Relaxed structures from a DFT study of the reaction Si2H6(g) + H* → Si2H5* + H2(g) (exchange with a surface group; the molecule's Si atom gives one of its own H atoms to the leaving group, and takes the surface's) at a surface Si atom that is rebonded to a step on H-covered Si(001)-2×1 with rebonded SB steps

They can include metastable forms and reference structures, such as a clean host or a free molecule. Learned potentials proposed many of the starting structures, and made any amorphous part.

A slab (H98Si206), relaxed in r2SCAN+rVV10 with the first 128 atoms held:
304
Lattice="15.3748 0 0 0 30.7495 0 0 0 25" pbc="T T F"
H 1.922 0.789 6
H 5.766 0.789 6
H 9.609 0.789 6
H 13.453 0.789 6
H 1.922 3.055 6
H 5.766 3.055 6
H 9.609 3.055 6
H 13.453 3.055 6
H 1.922 4.633 6
H 5.766 4.633 6
H 9.609 4.633 6
H 13.453 4.633 6
H 1.922 6.899 6
H 5.766 6.899 6
H 9.609 6.899 6
H 13.453 6.899 6
H 1.922 8.476 6
H 5.766 8.476 6
H 9.609 8.476 6
H 13.453 8.476 6
H 1.922 10.742 6
H 5.766 10.742 6
H 9.609 10.742 6
H 13.453 10.742 6
H 1.922 12.32 6
H 5.766 12.32 6
H 9.609 12.32 6
H 13.453 12.32 6
H 1.922 14.586 6
H 5.766 14.586 6
H 9.609 14.586 6
H 13.453 14.586 6
H 1.922 16.164 6
H 5.766 16.164 6
H 9.609 16.164 6
H 13.453 16.164 6
H 1.922 18.43 6
H 5.766 18.43 6
H 9.609 18.43 6
H 13.453 18.43 6
H 1.922 20.007 6
H 5.766 20.007 6
H 9.609 20.007 6
H 13.453 20.007 6
H 1.922 22.273 6
H 5.766 22.273 6
H 9.609 22.273 6
H 13.453 22.273 6
H 1.922 23.851 6
H 5.766 23.851 6
H 9.609 23.851 6
H 13.453 23.851 6
H 1.922 26.117 6
H 5.766 26.117 6
H 9.609 26.117 6
H 13.453 26.117 6
H 1.922 27.695 6
H 5.766 27.695 6
H 9.609 27.695 6
H 13.453 27.695 6
H 1.922 29.961 6
H 5.766 29.961 6
H 9.609 29.961 6
H 13.453 29.961 6
Si 1.922 1.922 6.968
Si 5.766 1.922 6.968
Si 9.609 1.922 6.968
Si 13.453 1.922 6.968
Si 1.922 5.766 6.968
Si 5.766 5.766 6.968
Si 9.609 5.766 6.968
Si 13.453 5.766 6.968
Si 1.922 9.609 6.968
Si 5.766 9.609 6.968
Si 9.609 9.609 6.968
Si 13.453 9.609 6.968
Si 1.922 13.453 6.968
Si 5.766 13.453 6.968
Si 9.609 13.453 6.968
Si 13.453 13.453 6.968
Si 1.922 17.297 6.968
Si 5.766 17.297 6.968
Si 9.609 17.297 6.968
Si 13.453 17.297 6.968
Si 1.922 21.14 6.968
Si 5.766 21.14 6.968
Si 9.609 21.14 6.968
Si 13.453 21.14 6.968
Si 1.922 24.984 6.968
Si 5.766 24.984 6.968
Si 9.609 24.984 6.968
Si 13.453 24.984 6.968
Si 1.922 28.828 6.968
Si 5.766 28.828 6.968
Si 9.609 28.828 6.968
Si 13.453 28.828 6.968
Si 0 1.922 8.327
Si 3.844 1.922 8.327
Si 7.687 1.922 8.327
Si 11.531 1.922 8.327
Si 0 5.766 8.327
Si 3.844 5.766 8.327
Si 7.687 5.766 8.327
Si 11.531 5.766 8.327
Si 0 9.609 8.327
Si 3.844 9.609 8.327
Si 7.687 9.609 8.327
Si 11.531 9.609 8.327
Si 0 13.453 8.327
Si 3.844 13.453 8.327
Si 7.687 13.453 8.327
Si 11.531 13.453 8.327
Si 0 17.297 8.327
Si 3.844 17.297 8.327
Si 7.687 17.297 8.327
Si 11.531 17.297 8.327
Si 0 21.14 8.327
Si 3.844 21.14 8.327
Si 7.687 21.14 8.327
Si 11.531 21.14 8.327
Si 0 24.984 8.327
Si 3.844 24.984 8.327
Si 7.687 24.984 8.327
Si 11.531 24.984 8.327
Si 0 28.828 8.327
Si 3.844 28.828 8.327
Si 7.687 28.828 8.327
Si 11.531 28.828 8.327
Si 0 3.844 9.63
Si 3.843 3.844 9.63
Si 7.688 3.844 9.631
Si 11.531 3.844 9.63
Si 3.863 11.527 9.615
Si 7.668 11.527 9.616
Si 11.551 11.526 9.615
Si 15.355 11.526 9.616
Si 3.863 26.91 9.615
Si 7.668 26.911 9.615
Si 11.551 26.91 9.615
Si 15.355 26.911 9.615
Si 3.868 15.381 9.668
Si 7.662 15.381 9.668
Si 11.557 15.381 9.668
Si 15.35 15.38 9.669
Si 3.877 19.219 9.711
Si 7.654 19.219 9.711
Si 11.564 19.219 9.711
Si 15.342 19.218 9.711
Si 3.869 23.057 9.669
Si 7.662 23.057 9.669
Si 11.556 23.057 9.669
Si 15.35 23.056 9.669
Si 3.847 7.718 9.797
Si 7.685 7.718 9.796
Si 11.531 7.718 9.797
Si 15.373 7.718 9.795
Si 3.844 30.718 9.793
Si 7.685 30.718 9.793
Si 11.534 30.718 9.793
Si 15.373 30.719 9.794
Si 1.922 3.843 10.944
Si 5.764 3.844 10.945
Si 9.61 3.844 10.945
Si 13.453 3.843 10.945
Si 1.922 11.497 10.869
Si 9.61 11.498 10.869
Si 1.922 26.94 10.869
Si 9.609 26.939 10.869
Si 5.765 11.581 10.957
Si 13.453 11.58 10.958
Si 1.922 15.381 10.953
Si 9.611 15.384 10.95
Si 1.922 19.218 11.006
Si 9.609 19.22 11.005
Si 1.922 23.056 10.953
Si 9.609 23.056 10.953
Si 5.766 26.856 10.957
Si 13.453 26.857 10.958
Si 5.764 15.431 11.07
Si 13.453 15.428 11.073
Si 5.765 23.009 11.073
Si 13.453 23.009 11.073
Si 1.923 7.757 11.235
Si 5.768 7.778 11.25
Si 9.607 7.758 11.239
Si 13.452 7.777 11.246
Si 5.765 19.219 11.174
Si 13.453 19.219 11.174
Si 1.921 30.678 11.234
Si 5.764 30.655 11.241
Si 9.611 30.675 11.23
Si 13.453 30.658 11.244
Si 1.922 13.394 12.161
Si 9.612 13.398 12.156
Si 1.922 25.043 12.161
Si 9.609 25.043 12.161
Si 5.762 13.474 12.333
Si 13.453 13.471 12.338
Si 1.922 17.269 12.304
Si 9.61 17.271 12.303
Si 1.922 21.168 12.304
Si 9.609 21.169 12.304
Si 5.766 24.966 12.338
Si 13.453 24.966 12.338
Si 1.921 2.009 12.428
Si 5.761 1.997 12.42
Si 9.614 2.003 12.422
Si 13.453 2.002 12.426
Si 1.922 5.677 12.429
Si 5.763 5.683 12.433
Si 9.611 5.676 12.436
Si 13.452 5.683 12.427
Si 1.923 9.849 12.526
Si 9.61 9.851 12.528
Si 1.922 28.588 12.525
Si 9.61 28.587 12.525
Si 5.765 9.882 12.561
Si 13.452 9.88 12.561
Si 5.765 17.274 12.555
Si 13.453 17.273 12.556
Si 5.766 21.165 12.556
Si 13.453 21.165 12.556
Si 5.765 28.557 12.559
Si 13.453 28.557 12.559
Si -0.001 2.637 13.641
Si 3.845 2.635 13.641
Si 7.686 2.616 13.631
Si 11.533 2.634 13.641
Si 3.843 5.045 13.646
Si 7.685 5.02 13.629
Si 11.534 5.045 13.646
Si 15.373 5.048 13.642
Si 0.062 13.134 13.567
Si 3.781 13.134 13.567
Si 7.749 13.147 13.558
Si 11.468 13.135 13.567
Si 0.063 25.303 13.567
Si 3.781 25.303 13.567
Si 7.75 25.304 13.567
Si 11.469 25.303 13.567
Si 0.024 10.635 13.737
Si 3.82 10.636 13.739
Si 11.507 10.637 13.739
Si 7.711 10.658 13.722
Si 0.024 27.802 13.736
Si 3.82 27.802 13.736
Si 7.711 27.802 13.736
Si 11.508 27.802 13.736
Si 0.116 17.181 13.804
Si 3.728 17.181 13.803
Si 7.803 17.184 13.803
Si 11.416 17.182 13.803
Si 0.116 21.256 13.804
Si 3.728 21.256 13.804
Si 7.803 21.257 13.803
Si 11.416 21.257 13.803
H 6.001 7.82 14.884
H 9.397 7.81 14.92
Si 0.712 15.068 14.9
Si 3.132 15.068 14.9
Si 8.399 15.072 14.899
Si 10.82 15.069 14.9
Si 0.712 23.37 14.9
Si 3.132 23.37 14.9
Si 8.399 23.37 14.9
Si 10.819 23.37 14.9
H -0.001 2.111 15.039
H 3.846 2.106 15.038
H 7.686 2.097 15.031
H 11.531 2.105 15.038
H 7.686 5.502 15.044
H -0.001 5.574 15.04
H 3.837 5.568 15.044
H 11.539 5.568 15.045
Si 0.715 19.219 14.98
Si 3.129 19.219 14.98
Si 8.402 19.22 14.98
Si 10.817 19.219 14.98
H 0.04 10.144 15.147
H 3.804 10.145 15.148
H 11.493 10.147 15.149
H 7.726 10.193 15.143
H 0.039 28.293 15.146
H 3.804 28.293 15.145
H 7.727 28.294 15.145
H 11.492 28.293 15.145
Si 6.51 7.8 16.283
Si 8.858 7.782 16.308
H 0.227 15.068 16.313
H 3.618 15.068 16.313
H 7.912 15.068 16.311
H 11.304 15.069 16.313
H 0.227 23.369 16.313
H 3.617 23.369 16.313
H 7.914 23.37 16.313
H 11.305 23.37 16.313
H 0.221 19.219 16.39
H 3.623 19.218 16.39
H 7.908 19.219 16.39
H 11.31 19.219 16.39
H 5.967 6.588 16.951
H 9.368 6.556 16.974
H 5.984 9.001 16.981
H 9.386 8.968 17.031

A slab (H98Si206), relaxed in r2SCAN+rVV10 with the first 128 atoms held:
304
Lattice="15.3748 0 0 0 30.7495 0 0 0 25" pbc="T T F"
H 1.922 0.789 6
H 5.766 0.789 6
H 9.609 0.789 6
H 13.453 0.789 6
H 1.922 3.055 6
H 5.766 3.055 6
H 9.609 3.055 6
H 13.453 3.055 6
H 1.922 4.633 6
H 5.766 4.633 6
H 9.609 4.633 6
H 13.453 4.633 6
H 1.922 6.899 6
H 5.766 6.899 6
H 9.609 6.899 6
H 13.453 6.899 6
H 1.922 8.476 6
H 5.766 8.476 6
H 9.609 8.476 6
H 13.453 8.476 6
H 1.922 10.742 6
H 5.766 10.742 6
H 9.609 10.742 6
H 13.453 10.742 6
H 1.922 12.32 6
H 5.766 12.32 6
H 9.609 12.32 6
H 13.453 12.32 6
H 1.922 14.586 6
H 5.766 14.586 6
H 9.609 14.586 6
H 13.453 14.586 6
H 1.922 16.164 6
H 5.766 16.164 6
H 9.609 16.164 6
H 13.453 16.164 6
H 1.922 18.43 6
H 5.766 18.43 6
H 9.609 18.43 6
H 13.453 18.43 6
H 1.922 20.007 6
H 5.766 20.007 6
H 9.609 20.007 6
H 13.453 20.007 6
H 1.922 22.273 6
H 5.766 22.273 6
H 9.609 22.273 6
H 13.453 22.273 6
H 1.922 23.851 6
H 5.766 23.851 6
H 9.609 23.851 6
H 13.453 23.851 6
H 1.922 26.117 6
H 5.766 26.117 6
H 9.609 26.117 6
H 13.453 26.117 6
H 1.922 27.695 6
H 5.766 27.695 6
H 9.609 27.695 6
H 13.453 27.695 6
H 1.922 29.961 6
H 5.766 29.961 6
H 9.609 29.961 6
H 13.453 29.961 6
Si 1.922 1.922 6.968
Si 5.766 1.922 6.968
Si 9.609 1.922 6.968
Si 13.453 1.922 6.968
Si 1.922 5.766 6.968
Si 5.766 5.766 6.968
Si 9.609 5.766 6.968
Si 13.453 5.766 6.968
Si 1.922 9.609 6.968
Si 5.766 9.609 6.968
Si 9.609 9.609 6.968
Si 13.453 9.609 6.968
Si 1.922 13.453 6.968
Si 5.766 13.453 6.968
Si 9.609 13.453 6.968
Si 13.453 13.453 6.968
Si 1.922 17.297 6.968
Si 5.766 17.297 6.968
Si 9.609 17.297 6.968
Si 13.453 17.297 6.968
Si 1.922 21.14 6.968
Si 5.766 21.14 6.968
Si 9.609 21.14 6.968
Si 13.453 21.14 6.968
Si 1.922 24.984 6.968
Si 5.766 24.984 6.968
Si 9.609 24.984 6.968
Si 13.453 24.984 6.968
Si 1.922 28.828 6.968
Si 5.766 28.828 6.968
Si 9.609 28.828 6.968
Si 13.453 28.828 6.968
Si 0 1.922 8.327
Si 3.844 1.922 8.327
Si 7.687 1.922 8.327
Si 11.531 1.922 8.327
Si 0 5.766 8.327
Si 3.844 5.766 8.327
Si 7.687 5.766 8.327
Si 11.531 5.766 8.327
Si 0 9.609 8.327
Si 3.844 9.609 8.327
Si 7.687 9.609 8.327
Si 11.531 9.609 8.327
Si 0 13.453 8.327
Si 3.844 13.453 8.327
Si 7.687 13.453 8.327
Si 11.531 13.453 8.327
Si 0 17.297 8.327
Si 3.844 17.297 8.327
Si 7.687 17.297 8.327
Si 11.531 17.297 8.327
Si 0 21.14 8.327
Si 3.844 21.14 8.327
Si 7.687 21.14 8.327
Si 11.531 21.14 8.327
Si 0 24.984 8.327
Si 3.844 24.984 8.327
Si 7.687 24.984 8.327
Si 11.531 24.984 8.327
Si 0 28.828 8.327
Si 3.844 28.828 8.327
Si 7.687 28.828 8.327
Si 11.531 28.828 8.327
Si 0 3.844 9.63
Si 3.843 3.844 9.63
Si 7.688 3.844 9.63
Si 11.531 3.844 9.63
Si 3.865 11.527 9.617
Si 7.666 11.527 9.617
Si 11.549 11.526 9.614
Si 15.357 11.526 9.614
Si 3.863 26.911 9.616
Si 7.668 26.91 9.616
Si 11.551 26.911 9.616
Si 15.355 26.911 9.616
Si 3.869 15.38 9.67
Si 7.662 15.38 9.67
Si 11.555 15.381 9.668
Si 15.351 15.381 9.668
Si 3.877 19.218 9.711
Si 7.654 19.218 9.711
Si 11.563 19.219 9.709
Si 15.343 19.219 9.709
Si 3.869 23.056 9.669
Si 7.662 23.056 9.669
Si 11.556 23.056 9.669
Si 15.35 23.056 9.669
Si 3.846 7.718 9.795
Si 7.685 7.718 9.795
Si 11.533 7.718 9.794
Si 15.373 7.718 9.794
Si 3.846 30.719 9.794
Si 7.685 30.719 9.794
Si 11.533 30.719 9.794
Si 15.373 30.719 9.795
Si 1.922 3.844 10.944
Si 5.766 3.844 10.944
Si 9.609 3.844 10.944
Si 13.453 3.843 10.944
Si 1.923 11.496 10.868
Si 9.608 11.496 10.868
Si 1.922 26.94 10.869
Si 9.609 26.94 10.869
Si 5.766 11.583 10.964
Si 13.453 11.575 10.951
Si 1.922 15.381 10.953
Si 9.609 15.381 10.953
Si 1.922 19.22 11.005
Si 9.609 19.22 11.005
Si 1.922 23.056 10.953
Si 9.609 23.056 10.953
Si 5.765 26.857 10.958
Si 13.453 26.858 10.958
Si 5.766 15.427 11.077
Si 13.453 15.429 11.069
Si 5.765 23.008 11.074
Si 13.453 23.01 11.073
Si 1.922 7.758 11.235
Si 5.766 7.779 11.247
Si 9.609 7.758 11.235
Si 13.453 7.776 11.244
Si 5.765 19.216 11.177
Si 13.453 19.223 11.169
Si 1.922 30.679 11.234
Si 5.765 30.659 11.245
Si 9.609 30.679 11.234
Si 13.453 30.659 11.245
Si 1.921 13.393 12.159
Si 9.61 13.393 12.159
Si 1.922 25.043 12.161
Si 9.609 25.043 12.161
Si 5.765 13.473 12.349
Si 13.453 13.467 12.325
Si 1.921 17.271 12.302
Si 9.61 17.271 12.302
Si 1.922 21.168 12.305
Si 9.609 21.168 12.304
Si 5.766 24.966 12.338
Si 13.453 24.967 12.338
Si 1.922 2.01 12.428
Si 5.766 2.003 12.426
Si 9.609 2.01 12.428
Si 13.453 2.003 12.426
Si 1.922 5.677 12.429
Si 5.765 5.684 12.427
Si 9.609 5.678 12.429
Si 13.453 5.683 12.426
Si 1.922 9.849 12.526
Si 9.609 9.849 12.526
Si 13.453 17.279 12.546
Si 1.922 28.588 12.525
Si 9.609 28.588 12.525
Si 5.765 9.881 12.564
Si 13.453 9.877 12.556
Si 5.765 17.269 12.562
Si 5.766 21.163 12.557
Si 13.453 21.166 12.555
Si 5.766 28.557 12.559
Si 13.453 28.558 12.559
Si -0.002 2.638 13.641
Si 3.845 2.638 13.642
Si 7.686 2.638 13.642
Si 11.533 2.638 13.641
Si -0.001 5.049 13.642
Si 3.845 5.049 13.642
Si 7.686 5.049 13.642
Si 11.533 5.049 13.642
Si 0.056 13.13 13.557
Si 3.776 13.133 13.573
Si 7.755 13.133 13.573
Si 11.475 13.13 13.557
Si 0.062 25.304 13.567
Si 3.781 25.303 13.567
Si 7.75 25.303 13.567
Si 11.468 25.304 13.567
Si 0.021 10.634 13.734
Si 3.818 10.635 13.741
Si 7.713 10.635 13.742
Si 11.51 10.634 13.734
Si 0.024 27.802 13.736
Si 3.82 27.802 13.736
Si 7.711 27.802 13.736
Si 11.507 27.802 13.736
Si 0.109 17.186 13.796
Si 3.724 17.181 13.807
Si 7.807 17.181 13.808
Si 11.422 17.186 13.796
Si 0.115 21.256 13.804
Si 3.728 21.255 13.805
Si 7.803 21.255 13.805
Si 11.416 21.257 13.804
Si 0.684 15.069 14.885
Si 3.096 15.068 14.883
Si 8.434 15.068 14.883
Si 10.847 15.068 14.885
Si 0.711 23.37 14.901
Si 3.132 23.369 14.9
Si 8.399 23.37 14.901
Si 10.82 23.371 14.901
H -0.001 2.111 15.039
H 3.844 2.112 15.039
H 7.687 2.112 15.039
H 11.532 2.112 15.039
H -0.001 5.575 15.039
H 3.845 5.575 15.04
H 7.687 5.576 15.039
H 11.532 5.575 15.039
Si 0.712 19.218 14.981
Si 3.127 19.218 14.983
Si 8.404 19.218 14.984
Si 10.819 19.218 14.981
H 0.036 10.145 15.144
H 11.495 10.145 15.144
H 0.04 28.294 15.146
H 3.804 28.293 15.146
H 7.727 28.293 15.146
H 11.491 28.294 15.146
H 3.802 10.147 15.152
H 7.729 10.147 15.152
H 5.76 13.367 16.231
H 5.771 16.786 16.207
H 0.209 15.069 16.301
H 3.53 15.069 16.314
H 8 15.066 16.314
H 11.322 15.069 16.301
H 0.227 23.371 16.314
H 3.617 23.37 16.313
H 7.914 23.37 16.314
H 11.305 23.371 16.314
H 0.221 19.213 16.392
H 3.62 19.217 16.393
H 7.912 19.218 16.394
H 11.311 19.213 16.391
Si 5.76 13.911 17.616
Si 5.767 16.262 17.601
H 4.551 13.399 18.313
H 6.964 13.391 18.315
H 4.559 16.795 18.284
H 6.975 16.787 18.29

A slab (H98Si206), relaxed in r2SCAN+rVV10 with the first 128 atoms held:
304
Lattice="15.3748 0 0 0 30.7495 0 0 0 25" pbc="T T F"
H 1.922 0.789 6
H 5.766 0.789 6
H 9.609 0.789 6
H 13.453 0.789 6
H 1.922 3.055 6
H 5.766 3.055 6
H 9.609 3.055 6
H 13.453 3.055 6
H 1.922 4.633 6
H 5.766 4.633 6
H 9.609 4.633 6
H 13.453 4.633 6
H 1.922 6.899 6
H 5.766 6.899 6
H 9.609 6.899 6
H 13.453 6.899 6
H 1.922 8.476 6
H 5.766 8.476 6
H 9.609 8.476 6
H 13.453 8.476 6
H 1.922 10.742 6
H 5.766 10.742 6
H 9.609 10.742 6
H 13.453 10.742 6
H 1.922 12.32 6
H 5.766 12.32 6
H 9.609 12.32 6
H 13.453 12.32 6
H 1.922 14.586 6
H 5.766 14.586 6
H 9.609 14.586 6
H 13.453 14.586 6
H 1.922 16.164 6
H 5.766 16.164 6
H 9.609 16.164 6
H 13.453 16.164 6
H 1.922 18.43 6
H 5.766 18.43 6
H 9.609 18.43 6
H 13.453 18.43 6
H 1.922 20.007 6
H 5.766 20.007 6
H 9.609 20.007 6
H 13.453 20.007 6
H 1.922 22.273 6
H 5.766 22.273 6
H 9.609 22.273 6
H 13.453 22.273 6
H 1.922 23.851 6
H 5.766 23.851 6
H 9.609 23.851 6
H 13.453 23.851 6
H 1.922 26.117 6
H 5.766 26.117 6
H 9.609 26.117 6
H 13.453 26.117 6
H 1.922 27.695 6
H 5.766 27.695 6
H 9.609 27.695 6
H 13.453 27.695 6
H 1.922 29.961 6
H 5.766 29.961 6
H 9.609 29.961 6
H 13.453 29.961 6
Si 1.922 1.922 6.968
Si 5.766 1.922 6.968
Si 9.609 1.922 6.968
Si 13.453 1.922 6.968
Si 1.922 5.766 6.968
Si 5.766 5.766 6.968
Si 9.609 5.766 6.968
Si 13.453 5.766 6.968
Si 1.922 9.609 6.968
Si 5.766 9.609 6.968
Si 9.609 9.609 6.968
Si 13.453 9.609 6.968
Si 1.922 13.453 6.968
Si 5.766 13.453 6.968
Si 9.609 13.453 6.968
Si 13.453 13.453 6.968
Si 1.922 17.297 6.968
Si 5.766 17.297 6.968
Si 9.609 17.297 6.968
Si 13.453 17.297 6.968
Si 1.922 21.14 6.968
Si 5.766 21.14 6.968
Si 9.609 21.14 6.968
Si 13.453 21.14 6.968
Si 1.922 24.984 6.968
Si 5.766 24.984 6.968
Si 9.609 24.984 6.968
Si 13.453 24.984 6.968
Si 1.922 28.828 6.968
Si 5.766 28.828 6.968
Si 9.609 28.828 6.968
Si 13.453 28.828 6.968
Si 0 1.922 8.327
Si 3.844 1.922 8.327
Si 7.687 1.922 8.327
Si 11.531 1.922 8.327
Si 0 5.766 8.327
Si 3.844 5.766 8.327
Si 7.687 5.766 8.327
Si 11.531 5.766 8.327
Si 0 9.609 8.327
Si 3.844 9.609 8.327
Si 7.687 9.609 8.327
Si 11.531 9.609 8.327
Si 0 13.453 8.327
Si 3.844 13.453 8.327
Si 7.687 13.453 8.327
Si 11.531 13.453 8.327
Si 0 17.297 8.327
Si 3.844 17.297 8.327
Si 7.687 17.297 8.327
Si 11.531 17.297 8.327
Si 0 21.14 8.327
Si 3.844 21.14 8.327
Si 7.687 21.14 8.327
Si 11.531 21.14 8.327
Si 0 24.984 8.327
Si 3.844 24.984 8.327
Si 7.687 24.984 8.327
Si 11.531 24.984 8.327
Si 0 28.828 8.327
Si 3.844 28.828 8.327
Si 7.687 28.828 8.327
Si 11.531 28.828 8.327
Si 0 3.844 9.63
Si 3.844 3.844 9.63
Si 7.688 3.844 9.63
Si 11.531 3.844 9.63
Si 3.863 11.526 9.615
Si 7.668 11.526 9.616
Si 11.553 11.526 9.615
Si 15.355 11.526 9.616
Si 3.863 26.911 9.616
Si 7.668 26.911 9.616
Si 11.551 26.911 9.616
Si 15.355 26.911 9.616
Si 3.868 15.381 9.668
Si 7.663 15.38 9.669
Si 11.557 15.381 9.668
Si 15.35 15.38 9.669
Si 3.876 19.218 9.711
Si 7.655 19.218 9.711
Si 11.564 19.218 9.711
Si 15.342 19.218 9.711
Si 3.868 23.056 9.669
Si 7.663 23.056 9.669
Si 11.556 23.056 9.669
Si 15.35 23.056 9.669
Si 3.846 7.718 9.794
Si 7.685 7.718 9.795
Si 11.534 7.718 9.794
Si 15.373 7.718 9.795
Si 3.846 30.719 9.795
Si 7.685 30.719 9.795
Si 11.533 30.719 9.795
Si 15.373 30.719 9.795
Si 1.922 3.844 10.944
Si 5.766 3.844 10.944
Si 9.609 3.844 10.944
Si 13.453 3.844 10.944
Si 1.922 11.498 10.87
Si 9.612 11.496 10.867
Si 1.922 26.94 10.869
Si 9.609 26.94 10.869
Si 5.764 11.579 10.957
Si 13.453 11.58 10.959
Si 1.922 15.381 10.953
Si 9.611 15.383 10.952
Si 1.922 19.218 11.007
Si 9.61 19.218 11.006
Si 1.922 23.056 10.953
Si 9.609 23.056 10.953
Si 5.766 26.857 10.958
Si 13.453 26.857 10.958
Si 5.765 15.429 11.072
Si 13.453 15.428 11.074
Si 5.766 23.009 11.073
Si 13.453 23.009 11.073
Si 1.922 7.758 11.234
Si 5.765 7.777 11.245
Si 9.61 7.757 11.234
Si 13.453 7.778 11.245
Si 5.765 19.219 11.173
Si 13.453 19.218 11.175
Si 1.922 30.679 11.234
Si 5.766 30.659 11.245
Si 9.609 30.679 11.234
Si 13.453 30.659 11.245
Si 1.923 13.394 12.162
Si 9.614 13.394 12.157
Si 1.922 25.043 12.161
Si 9.609 25.043 12.161
Si 5.763 13.471 12.335
Si 13.453 13.471 12.339
Si 1.922 17.268 12.305
Si 9.61 17.27 12.304
Si 1.922 21.168 12.304
Si 9.609 21.168 12.304
Si 5.766 24.966 12.338
Si 13.453 24.966 12.338
Si 1.922 2.01 12.428
Si 5.766 2.003 12.426
Si 9.609 2.01 12.428
Si 13.453 2.003 12.426
Si 1.922 5.678 12.428
Si 5.766 5.684 12.426
Si 9.609 5.678 12.428
Si 13.453 5.684 12.426
Si 1.923 9.849 12.526
Si 9.612 9.848 12.524
Si 1.922 28.588 12.525
Si 9.609 28.588 12.525
Si 5.764 9.878 12.56
Si 13.453 9.879 12.56
Si 5.764 17.273 12.555
Si 13.452 17.272 12.557
Si 5.765 21.165 12.556
Si 13.453 21.164 12.556
Si 5.766 28.557 12.559
Si 13.453 28.557 12.559
Si -0.001 2.638 13.642
Si 3.845 2.638 13.642
Si 7.686 2.638 13.642
Si 11.533 2.638 13.642
Si -0.001 5.049 13.642
Si 3.845 5.049 13.642
Si 7.686 5.05 13.641
Si 11.533 5.049 13.642
Si 0.063 13.134 13.568
Si 3.782 13.133 13.569
Si 7.751 13.136 13.553
Si 11.469 13.133 13.569
Si 0.062 25.303 13.567
Si 3.781 25.303 13.567
Si 7.75 25.303 13.567
Si 11.469 25.303 13.567
Si 0.024 10.635 13.737
Si 3.82 10.636 13.74
Si 7.712 10.64 13.724
Si 11.508 10.636 13.739
Si 0.024 27.802 13.737
Si 3.82 27.802 13.737
Si 7.711 27.802 13.736
Si 11.507 27.802 13.737
Si 0.116 17.18 13.805
Si 3.728 17.18 13.805
Si 7.802 17.184 13.802
Si 11.415 17.18 13.807
Si 0.115 21.256 13.804
Si 3.728 21.256 13.804
Si 7.803 21.257 13.803
Si 11.416 21.256 13.804
Si 0.713 15.067 14.902
Si 3.134 15.066 14.903
Si 8.395 15.067 14.888
Si 10.816 15.066 14.903
Si 0.711 23.369 14.901
Si 3.132 23.369 14.901
Si 8.399 23.37 14.901
Si 10.82 23.369 14.901
H -0.001 2.112 15.039
H 3.844 2.112 15.039
H 7.687 2.113 15.039
H 11.532 2.112 15.039
H -0.001 5.575 15.039
H 3.845 5.576 15.039
H 7.687 5.576 15.039
H 11.532 5.575 15.039
Si 0.715 19.218 14.981
Si 3.129 19.218 14.981
Si 8.402 19.22 14.981
Si 10.816 19.219 14.981
H 0.04 10.144 15.146
H 3.801 10.145 15.149
H 11.491 10.145 15.149
H 7.731 10.155 15.138
H 0.04 28.293 15.146
H 3.804 28.293 15.146
H 7.727 28.293 15.146
H 11.492 28.293 15.146
H 5.937 12.758 16.082
H 9.421 12.25 16.205
H 7.898 15.05 16.299
H 0.228 15.067 16.315
H 3.621 15.063 16.316
H 11.293 15.063 16.319
H 0.228 23.369 16.314
H 3.616 23.369 16.314
H 7.915 23.369 16.314
H 11.303 23.369 16.314
H 0.222 19.219 16.391
H 3.622 19.219 16.391
H 7.907 19.219 16.391
H 11.309 19.219 16.392
H 5.969 10.642 17.233
Si 6.411 12.057 17.308
Si 8.744 12.179 17.53
H 9.244 10.971 18.237
H 9.133 13.38 18.31
H 5.763 12.692 18.485
